Relaxed surfaces of V2AlN (P63/mmc)

Miller indices refer to the conventional cell with roughly a = 2.9 Å, c = 13.1 Å. A slab's termination, or an adsorbate's site, needn't be the most stable one. Unless it was free, the lattice is the bulk crystal's, which may come from another functional.

A (10-10) slab (12 Al, 12 N and 24 V atoms, net moment 1.8 μB), relaxed in r2SCAN:
48
Lattice="2.861 0 0 0 13.2634 0 0 0 30.1447" pbc="T T F"
Al 1.43 3.316 7.395
V 0 1.162 8.287
V 0 5.47 8.287
N 1.43 6.703 8.833
N 1.43 13.192 8.833
Al 0 3.316 9.811
V 0 7.695 9.76
V 0 12.2 9.76
Al 1.43 9.948 10.439
V 1.43 1.128 10.585
V 1.43 5.504 10.585
N 0 6.668 11.385
N 0 13.227 11.385
Al 1.43 3.316 12.227
V 1.43 7.804 12.232
V 1.43 12.091 12.232
V 0 1.132 13.024
V 0 5.5 13.024
Al 0 9.948 13.002
N 1.43 6.644 13.843
N 1.43 13.252 13.843
Al 0 3.316 14.666
V 0 7.785 14.669
V 0 12.11 14.669
V 1.43 1.153 15.476
V 1.43 5.478 15.476
Al 1.43 9.948 15.479
N 0 0.012 16.302
N 0 6.62 16.302
Al 1.43 3.316 17.143
V 1.43 7.763 17.121
V 1.43 12.132 17.121
V 0 1.172 17.913
V 0 5.459 17.913
Al 0 9.948 17.918
N 1.43 0.036 18.76
N 1.43 6.595 18.76
V 0 7.76 19.56
V 0 12.135 19.56
Al 0 3.316 19.705
Al 1.43 9.948 20.334
V 1.43 1.063 20.384
V 1.43 5.569 20.384
N 0 0.071 21.311
N 0 6.56 21.311
V 1.43 7.793 21.858
V 1.43 12.102 21.858
Al 0 9.948 22.75

A (10-11) slab (20 Al, 20 N and 40 V atoms), relaxed in r2SCAN with the first 30 atoms held:
80
Lattice="5.6902 0 0 1.4385 13.492 0 0 0 27.5341" pbc="T T F"
V 2.797 6.133 11.758
V 5.643 6.133 11.758
N 1.375 11.679 11.95
N 4.22 11.679 11.95
V 1.359 3.733 12.142
V 4.204 3.733 12.142
V 2.797 10.402 12.554
V 5.643 10.402 12.554
Al 1.36 8.117 12.961
Al 4.205 8.117 12.961
N 2.781 4.706 13.166
N 5.626 4.706 13.166
Al 1.357 1.295 13.37
Al 4.203 1.295 13.37
V 1.359 12.502 13.777
V 4.204 12.502 13.777
V 1.359 5.679 14.189
V 4.204 5.679 14.189
N 2.781 11.225 14.381
N 5.626 11.225 14.381
V 2.765 3.28 14.573
V 5.61 3.28 14.573
V 1.359 9.949 14.985
V 4.204 9.949 14.985
Al 2.767 7.664 15.392
Al 5.612 7.664 15.392
N 1.343 4.253 15.597
N 4.188 4.253 15.597
Al 2.764 0.842 15.802
Al 5.609 0.842 15.802
V 1.529 4.637 7.492
V 4.375 4.637 7.492
N 2.893 5.731 8.244
N 5.738 5.731 8.244
Al 1.389 2.134 8.55
Al 4.234 2.134 8.55
V 1.44 13.372 9.071
V 4.285 13.372 9.071
V 1.46 6.549 9.353
V 4.305 6.549 9.353
N 2.845 12.086 9.414
N 5.69 12.086 9.414
V 2.769 4.154 9.709
V 5.615 4.154 9.709
V 1.422 10.914 10.145
V 4.267 10.914 10.145
Al 2.838 8.599 10.445
Al 5.683 8.599 10.445
N 1.374 5.158 10.739
N 4.219 5.158 10.739
Al 2.79 1.744 10.967
Al 5.635 1.744 10.967
V 2.778 12.957 11.368
V 5.624 12.957 11.368
V 2.756 12.052 16.174
V 5.601 12.052 16.174
V 2.771 5.227 16.585
V 5.616 5.227 16.585
N 1.339 10.794 16.811
N 4.184 10.794 16.811
V 1.333 2.897 17.077
V 4.178 2.897 17.077
V 2.775 9.519 17.385
V 5.62 9.519 17.385
Al 1.344 7.24 17.769
Al 4.189 7.24 17.769
N 2.738 3.804 18.134
N 5.583 3.804 18.134
Al 1.317 0.306 18.232
Al 4.163 0.306 18.232
V 1.336 11.521 18.609
V 4.181 11.521 18.609
V 1.308 4.872 18.887
V 4.153 4.872 18.887
N 2.741 10.376 19.329
N 5.586 10.376 19.329
V 1.296 9.071 19.679
V 4.142 9.071 19.679
Al 2.73 6.8 20.177
Al 5.575 6.8 20.177

A (20-21) slab (36 Al, 36 N and 72 V atoms), relaxed in r2SCAN with the first 60 atoms held:
144
Lattice="5.6902 0 0 1.4385 26.6418 0 0 0 27.2867" pbc="T T F"
Al 2.799 22.499 11.388
Al 5.644 22.499 11.388
V 2.797 6.977 11.603
V 5.643 6.977 11.603
V 1.359 0.298 11.802
V 4.204 0.298 11.802
N 1.375 19.121 11.904
N 4.22 19.121 11.904
V 2.797 11.301 12.006
V 5.643 11.301 12.006
V 1.359 4.622 12.205
V 4.204 4.622 12.205
Al 2.796 15.742 12.419
Al 5.641 15.742 12.419
N 4.22 25.724 12.519
N 7.065 25.724 12.519
Al 1.36 9.063 12.62
Al 4.205 9.063 12.62
V 2.797 20.183 12.834
V 5.643 20.183 12.834
V 1.359 13.504 13.033
V 4.204 13.504 13.033
N 2.781 5.685 13.135
N 5.626 5.685 13.135
V 2.797 24.507 13.237
V 5.643 24.507 13.237
V 1.359 17.828 13.436
V 4.204 17.828 13.436
Al 1.357 2.307 13.65
Al 4.203 2.307 13.65
N 2.781 12.288 13.75
N 5.626 12.288 13.75
Al 1.36 22.269 13.851
Al 4.205 22.269 13.851
V 1.359 6.747 14.065
V 4.204 6.747 14.065
V 2.765 0.068 14.264
V 5.61 0.068 14.264
N 2.781 18.891 14.366
N 5.626 18.891 14.366
V 1.359 11.072 14.468
V 4.204 11.072 14.468
V 2.765 4.393 14.667
V 5.61 4.393 14.667
Al 1.357 15.513 14.881
Al 4.203 15.513 14.881
N 2.781 25.494 14.982
N 5.626 25.494 14.982
Al 2.767 8.834 15.082
Al 5.612 8.834 15.082
V 1.359 19.954 15.296
V 4.204 19.954 15.296
V 2.765 13.275 15.495
V 5.61 13.275 15.495
N 1.343 5.455 15.597
N 4.188 5.455 15.597
V 1.359 24.278 15.699
V 4.204 24.278 15.699
V 2.765 17.599 15.898
V 5.61 17.599 15.898
V 1.529 5.101 7.493
V 4.374 5.101 7.493
Al 2.849 16.208 7.582
Al 5.694 16.208 7.582
N 2.893 6.257 8.141
N 5.738 6.257 8.141
V 1.435 13.983 8.271
V 4.28 13.983 8.271
N 2.843 12.722 8.715
N 5.688 12.722 8.715
V 1.435 18.266 8.673
V 4.28 18.266 8.673
Al 1.386 2.7 8.771
Al 4.231 2.7 8.771
V 1.459 7.179 9.168
V 4.304 7.179 9.168
N 2.84 19.421 9.348
N 5.685 19.421 9.348
V 2.841 0.495 9.481
V 5.686 0.495 9.481
V 1.412 11.632 9.543
V 4.257 11.632 9.543
V 2.768 4.818 9.739
V 5.613 4.818 9.739
Al 1.378 15.972 10.009
Al 4.223 15.972 10.009
N 2.837 25.88 9.952
N 5.682 25.88 9.952
Al 2.837 9.329 10.061
Al 5.682 9.329 10.061
V 1.407 20.339 10.373
V 4.252 20.339 10.373
V 2.785 13.729 10.597
V 5.63 13.729 10.597
N 1.373 5.913 10.674
N 4.218 5.913 10.674
V 1.406 24.794 10.799
V 4.251 24.794 10.799
V 2.783 18.06 10.995
V 5.628 18.06 10.995
Al 2.792 2.531 11.212
Al 5.637 2.531 11.212
N 1.373 12.511 11.286
N 4.218 12.511 11.286
Al 2.748 2.062 16.233
Al 5.593 2.062 16.233
N 1.343 12.072 16.222
N 4.188 12.072 16.222
Al 2.774 22.039 16.271
Al 5.619 22.039 16.271
V 2.777 6.517 16.506
V 5.622 6.517 16.506
V 2.751 26.369 16.73
V 5.596 26.369 16.73
V 2.777 10.854 16.906
V 5.622 10.854 16.906
N 1.319 18.607 16.903
N 4.164 18.607 16.903
V 1.314 4.252 17.147
V 4.16 4.252 17.147
Al 2.747 15.187 17.366
Al 5.592 15.187 17.366
Al 1.343 8.617 17.495
Al 4.188 8.617 17.495
V 2.731 19.727 17.584
V 5.577 19.727 17.584
N 4.165 25.289 17.569
N 7.01 25.289 17.569
V 1.333 12.957 17.953
V 4.179 12.957 17.953
V 2.727 24.024 18.017
V 5.572 24.024 18.017
N 2.729 5.178 18.161
N 5.574 5.178 18.161
Al 1.313 21.783 18.689
Al 4.158 21.783 18.689
V 1.293 6.337 18.828
V 4.139 6.337 18.828
N 2.738 11.879 18.771
N 5.583 11.879 18.771
V 1.291 10.611 19.236
V 4.136 10.611 19.236
Al 2.722 8.388 19.926
Al 5.567 8.388 19.926

A (10-12) slab (12 Al, 12 N and 24 V atoms, net moment 1.4 μB), relaxed in r2SCAN:
48
Lattice="2.861 0 0 0 14.146 0 0 0 28.4104" pbc="T T F"
V 1.43 4.323 7.394
Al 1.43 6.924 8.063
V 0 9.235 8.239
N 0 3.387 8.338
N 1.43 10.576 8.347
Al 1.43 14.112 8.825
V 0 11.823 8.884
V 1.43 2.708 9.508
V 0 5.088 9.574
Al 0 7.672 10.391
V 1.43 10.017 10.397
N 1.43 4.263 10.715
N 0 11.389 10.755
Al 0 0.909 11.063
V 1.43 12.74 11.18
V 0 3.497 11.9
V 1.43 5.918 11.897
Al 1.43 8.531 12.677
V 0 10.851 12.701
N 0 5.125 13.044
N 1.43 12.209 13.073
Al 1.43 1.751 13.415
V 0 13.592 13.414
V 1.43 4.337 14.21
V 0 6.779 14.2
Al 0 9.366 14.995
V 1.43 11.67 14.996
N 0 13.053 15.337
N 1.43 5.992 15.366
V 1.43 0.265 15.71
Al 0 2.585 15.734
V 0 5.198 16.514
V 1.43 7.62 16.51
V 0 12.523 17.231
Al 1.43 10.207 17.347
N 0 6.853 17.695
N 1.43 13.873 17.656
V 0 1.099 18.014
Al 1.43 3.444 18.019
V 1.43 6.029 18.837
V 0 8.408 18.902
V 1.43 13.439 19.526
Al 0 11.151 19.586
N 0 0.54 20.064
N 1.43 7.729 20.072
V 1.43 1.881 20.171
Al 0 4.192 20.347
V 0 6.793 21.016
